Relaxed surfaces of Sn4MgLi3Y4Bi4 (P-42m)

Miller indices refer to the conventional cell with roughly a = 6.0 Å, c = 11.1 Å. A slab's termination, or an adsorbate's site, needn't be the most stable one. Unless it was free, the lattice is the bulk crystal's, which may come from another functional.

A (112) slab (16 Bi, 12 Li, 4 Mg, 16 Sn and 16 Y atoms), relaxed in r2SCAN+rVV10 with the first 32 atoms held:
64
Lattice="8.5139 0 0 0 14.0891 0 0 0 27.1712" pbc="T T F"
Li 2.128 3.186 11.042
Li 6.385 3.186 11.042
Sn 2.128 10.23 11.042
Sn 6.385 10.23 11.042
Y 2.112 6.922 11.204
Y 6.402 6.922 11.204
Bi 2.106 0.357 11.568
Bi 6.408 0.357 11.568
Bi 0 4.715 12.23
Bi 4.257 4.742 12.194
Y 0 12.243 12.588
Y 4.257 12.262 12.562
Li 0 1.9 12.738
Mg 4.257 1.9 12.738
Sn 0 8.944 12.738
Sn 4.257 8.944 12.738
Li 2.128 0.613 14.434
Li 6.385 0.613 14.434
Sn 2.128 7.658 14.434
Sn 6.385 7.658 14.434
Y 2.145 4.35 14.596
Y 6.369 4.35 14.596
Bi 2.151 11.874 14.959
Bi 6.363 11.874 14.959
Bi 4.257 2.142 15.622
Bi 0 2.17 15.585
Y 0 9.69 15.954
Y 4.257 9.67 15.98
Sn 0 6.372 16.129
Sn 4.257 6.372 16.129
Mg 0 13.416 16.129
Li 4.257 13.416 16.129
Li 2.19 5.651 7.473
Li 6.324 5.651 7.473
Sn 2.126 12.628 7.622
Sn 6.388 12.628 7.622
Bi 2.179 2.891 8.081
Bi 6.335 2.891 8.081
Y 2.142 9.374 8.112
Y 6.372 9.374 8.112
Bi 0 7.194 8.548
Bi 4.257 7.205 8.613
Y 4.257 0.736 9.188
Y 0 0.769 9.153
Mg 0 4.353 9.271
Li 4.257 4.419 9.32
Sn 0 11.522 9.263
Sn 4.257 11.519 9.259
Sn 2.124 5.064 17.899
Sn 6.39 5.064 17.899
Li 2.129 12.208 17.853
Li 6.385 12.208 17.853
Y 2.097 1.777 17.991
Y 6.417 1.777 17.991
Bi 2.11 9.374 18.615
Bi 6.404 9.374 18.615
Y 0 7.153 19.093
Y 4.257 7.177 19.073
Bi 0 13.683 19.058
Bi 4.257 13.747 19.092
Sn 4.257 3.947 19.537
Sn 0 3.968 19.579
Mg 4.257 10.987 19.561
Li 0 10.958 19.664

A (101) slab (8 Bi, 6 Li, 2 Mg, 8 Sn and 8 Y atoms), relaxed in r2SCAN+rVV10 with the first 16 atoms held:
32
Lattice="6.0202 0 0 0 12.7381 0 0 0 24.0808" pbc="T T F"
Bi 1.521 3.089 10.331
Y 4.527 9.99 10.612
Li 0 0.679 10.728
Li 3.01 0.679 10.728
Sn 0 7.048 10.728
Sn 3.01 7.048 10.728
Y 4.527 4.105 10.845
Bi 1.521 11.007 11.125
Bi 4.499 1.681 12.955
Y 1.493 8.578 13.244
Sn 0 5.625 13.381
Sn 3.01 5.625 13.381
Mg 0 11.994 13.381
Li 3.01 11.994 13.381
Y 1.493 2.672 13.518
Bi 4.499 9.569 13.806
Bi 4.515 4.621 7.54
Li 3.045 2.222 8.034
Mg 5.877 2.208 8.081
Sn 0.002 8.406 8.103
Sn 2.988 8.417 8.104
Y 1.469 11.29 8.175
Y 1.483 5.473 8.319
Bi 4.492 12.396 8.257
Bi 1.479 0.205 15.822
Y 4.523 7.194 15.815
Y 4.498 1.395 15.909
Sn 3.02 4.269 16.013
Sn 5.997 4.268 16.01
Li 2.89 10.424 16.016
Li 0.094 10.393 16.063
Bi 1.516 7.999 16.499

A (100) slab (8 Bi, 6 Li, 2 Mg, 8 Sn and 8 Y atoms), relaxed in r2SCAN+rVV10 with the first 16 atoms held:
32
Lattice="6.0202 0 0 0 11.2257 0 0 0 25.8515" pbc="T T F"
Sn 0 0 10.66
Sn 3.01 0 10.66
Mg 0 5.613 10.66
Li 3.01 5.613 10.66
Y 1.493 2.538 12.154
Bi 4.499 3.677 12.181
Bi 1.521 7.549 12.181
Y 4.527 8.688 12.154
Sn 0 0 13.67
Sn 3.01 0 13.67
Li 0 5.613 13.67
Li 3.01 5.613 13.67
Y 4.527 2.538 15.187
Bi 1.521 3.677 15.159
Bi 4.499 7.549 15.159
Y 1.493 8.688 15.187
Sn 0 0 7.719
Sn 3.01 0 7.712
Li 0 5.613 7.66
Li 3.01 5.613 7.773
Bi 1.479 3.653 8.863
Bi 4.541 7.573 8.863
Y 4.497 2.502 9.342
Y 1.523 8.724 9.342
Sn 0 0 16.657
Sn 3.01 0 16.659
Li 3.01 5.613 16.896
Mg 0 5.613 16.952
Y 1.525 2.549 17.917
Y 4.495 8.677 17.917
Bi 4.546 3.467 18.344
Bi 1.474 7.758 18.344

A (113) slab (16 Bi, 12 Li, 4 Mg, 16 Sn and 16 Y atoms), relaxed in r2SCAN+rVV10 with the first 32 atoms held:
64
Lattice="8.5139 0 0 4.257 17.0032 0 0 0 25.2496" pbc="T T F"
Sn 4.257 7.411 10.509
Sn 8.514 7.411 10.509
Bi 6.408 13.036 10.46
Bi 10.62 13.036 10.46
Li 6.385 15.913 10.509
Li 10.642 15.913 10.509
Y 4.257 10.698 10.999
Y 8.514 10.673 11.021
Y 2.145 2.538 11.414
Y 6.369 2.538 11.414
Bi 8.514 0.205 11.949
Sn 2.128 5.813 11.915
Sn 6.385 5.813 11.915
Mg 4.257 14.314 11.915
Li 8.514 14.314 11.915
Bi 4.257 0.171 11.979
Sn 4.257 4.214 13.32
Sn 8.514 4.214 13.32
Bi 6.363 9.839 13.271
Bi 10.665 9.839 13.271
Li 6.385 12.716 13.32
Li 10.642 12.716 13.32
Y 4.257 7.476 13.832
Y 8.514 7.5 13.81
Y 6.369 16.344 14.224
Y 10.659 16.344 14.224
Sn 2.128 2.615 14.725
Sn 6.385 2.615 14.725
Li 4.257 11.117 14.725
Mg 8.514 11.117 14.725
Bi 4.257 13.977 14.789
Bi 8.514 14.011 14.759
Li 2.054 2.021 7.498
Li 6.46 2.021 7.498
Bi 6.342 16.126 7.547
Bi 10.686 16.126 7.547
Sn 4.257 10.727 7.864
Sn 8.514 10.755 7.891
Y 4.257 13.954 8.339
Y 8.514 13.995 8.32
Sn 6.387 8.874 8.6
Sn 10.64 8.874 8.6
Bi 4.257 3.316 8.885
Y 2.111 5.603 8.885
Y 6.403 5.603 8.885
Mg 4.257 0.398 8.964
Li 8.514 0.426 9.016
Bi 8.514 3.32 8.954
Li 6.394 9.63 16.222
Li 10.634 9.63 16.222
Bi 2.111 6.694 16.346
Bi 6.403 6.694 16.346
Y 4.257 4.388 16.355
Y 8.514 4.36 16.368
Sn 4.257 1.135 16.625
Sn 8.514 1.14 16.637
Y 6.402 13.071 16.898
Y 10.626 13.071 16.898
Sn 6.385 16.282 17.364
Sn 10.643 16.282 17.364
Mg 4.257 8.086 17.607
Li 8.514 8.046 17.714
Bi 4.257 10.929 17.675
Bi 8.514 10.9 17.662

A (201) slab (16 Bi, 12 Li, 4 Mg, 16 Sn and 16 Y atoms), relaxed in r2SCAN+rVV10 with the first 24 atoms held:
64
Lattice="6.0202 0 0 0 23.2445 0 0 0 26.9296" pbc="T T F"
Y 4.527 18.847 11.343
Y 1.493 7.219 11.365
Mg 0 3.862 12.011
Li 3.01 3.862 12.011
Li 0 15.484 12.011
Li 3.01 15.484 12.011
Y 1.493 0.505 12.657
Y 4.527 12.121 12.68
Bi 1.521 13.229 12.948
Bi 4.499 1.598 12.979
Sn 0 9.283 13.465
Sn 3.01 9.283 13.465
Sn 0 20.906 13.465
Sn 3.01 20.906 13.465
Bi 1.521 5.338 13.982
Bi 4.499 16.969 13.951
Y 4.527 6.445 14.25
Y 1.493 18.062 14.272
Li 0 3.082 14.919
Li 3.01 3.082 14.919
Mg 0 14.705 14.919
Li 3.01 14.705 14.919
Y 1.493 11.348 15.565
Y 4.527 22.964 15.587
Sn 3.323 22.131 7.672
Bi 4.564 18.646 7.958
Bi 1.491 7.303 8.058
Sn 0.71 23.226 8.189
Y 1.513 19.581 8.612
Y 4.499 7.989 8.719
Li 0.087 4.946 8.923
Li 2.859 4.939 8.935
Li 3.079 16.402 8.974
Mg 5.897 16.386 9.044
Bi 1.46 2.61 9.829
Bi 4.508 13.982 9.818
Y 4.339 1.167 9.862
Y 1.49 12.812 10.004
Sn 5.998 21.611 10.548
Sn 0.006 10.078 10.577
Sn 3.03 10.107 10.56
Sn 2.977 21.728 10.574
Bi 4.48 6.036 11.022
Bi 1.538 17.662 11.047
Bi 1.533 0.936 15.863
Bi 4.49 12.488 15.91
Sn 5.965 8.427 16.316
Sn 2.99 8.52 16.367
Sn 0.018 20.118 16.353
Sn 3.015 20.125 16.369
Y 4.49 17.414 16.89
Y 1.509 5.751 17.042
Bi 4.526 4.481 17.073
Bi 1.471 16.171 17.072
Li 2.864 13.828 17.781
Mg 5.866 2.108 17.924
Li 0.006 13.829 17.895
Li 3.071 2.128 17.969
Y 1.495 22.254 18.169
Y 4.308 10.544 18.351
Bi 4.536 23.051 18.93
Bi 1.439 11.779 19.025
Sn 3.4 7.458 19.09
Sn 0.871 8.851 19.108

A (100) slab (16 Bi, 12 Li, 4 Mg, 16 Sn and 16 Y atoms), relaxed in r2SCAN+rVV10:
64
Lattice="11.2257 0 0 0 12.0405 0 0 0 27.3405" pbc="T T F"
Li 5.59 0.471 7.567
Li 5.508 8.833 7.573
Sn 10.529 7.785 8.138
Sn 0.611 10.38 8.116
Bi 3.799 10.662 8.813
Bi 7.706 1.567 8.919
Bi 3.49 4.644 8.9
Bi 7.528 7.599 8.91
Y 8.666 4.602 9.415
Y 2.458 7.639 9.446
Y 2.555 1.651 9.457
Y 8.729 10.57 9.469
Li 5.584 3.101 10.342
Sn 11.209 3.104 10.385
Mg 5.498 6.067 10.428
Sn 0.017 0.095 10.629
Mg 5.719 0.129 10.564
Li 5.64 9.135 10.638
Sn 11.199 6.102 10.666
Sn 0.002 9.126 10.875
Y 8.728 1.572 12.08
Y 2.493 4.636 12.063
Bi 3.776 1.604 12.201
Bi 7.439 4.591 12.154
Y 8.707 7.601 12.152
Bi 3.739 7.658 12.216
Y 2.511 10.646 12.179
Bi 7.509 10.609 12.275
Sn 0.002 3.103 13.364
Li 5.621 3.105 13.636
Li 5.605 6.115 13.634
Sn 0.026 0.092 13.662
Li 5.621 0.095 13.707
Sn 11.2 6.112 13.679
Li 5.605 9.126 13.704
Sn 11.224 9.123 13.976
Bi 7.486 1.638 15.124
Bi 3.716 4.589 15.066
Bi 7.45 7.624 15.14
Y 2.518 1.581 15.188
Y 8.715 4.626 15.161
Bi 3.786 10.611 15.186
Y 2.497 7.592 15.261
Y 8.732 10.656 15.277
Sn 11.223 3.105 16.466
Sn 0.027 0.082 16.674
Li 5.586 3.115 16.703
Sn 11.208 6.115 16.712
Mg 5.507 6.149 16.776
Mg 5.727 0.047 16.912
Sn 0.016 9.124 16.955
Li 5.641 9.121 16.999
Y 8.767 1.619 17.894
Y 2.497 4.55 17.872
Y 8.671 7.671 17.883
Y 2.56 10.623 17.925
Bi 3.698 1.579 18.431
Bi 3.52 7.588 18.421
Bi 7.736 10.664 18.44
Bi 7.427 4.642 18.527
Sn 0.697 1.765 19.202
Sn 10.615 4.36 19.225
Li 5.718 2.813 19.767
Li 5.636 6.491 19.773
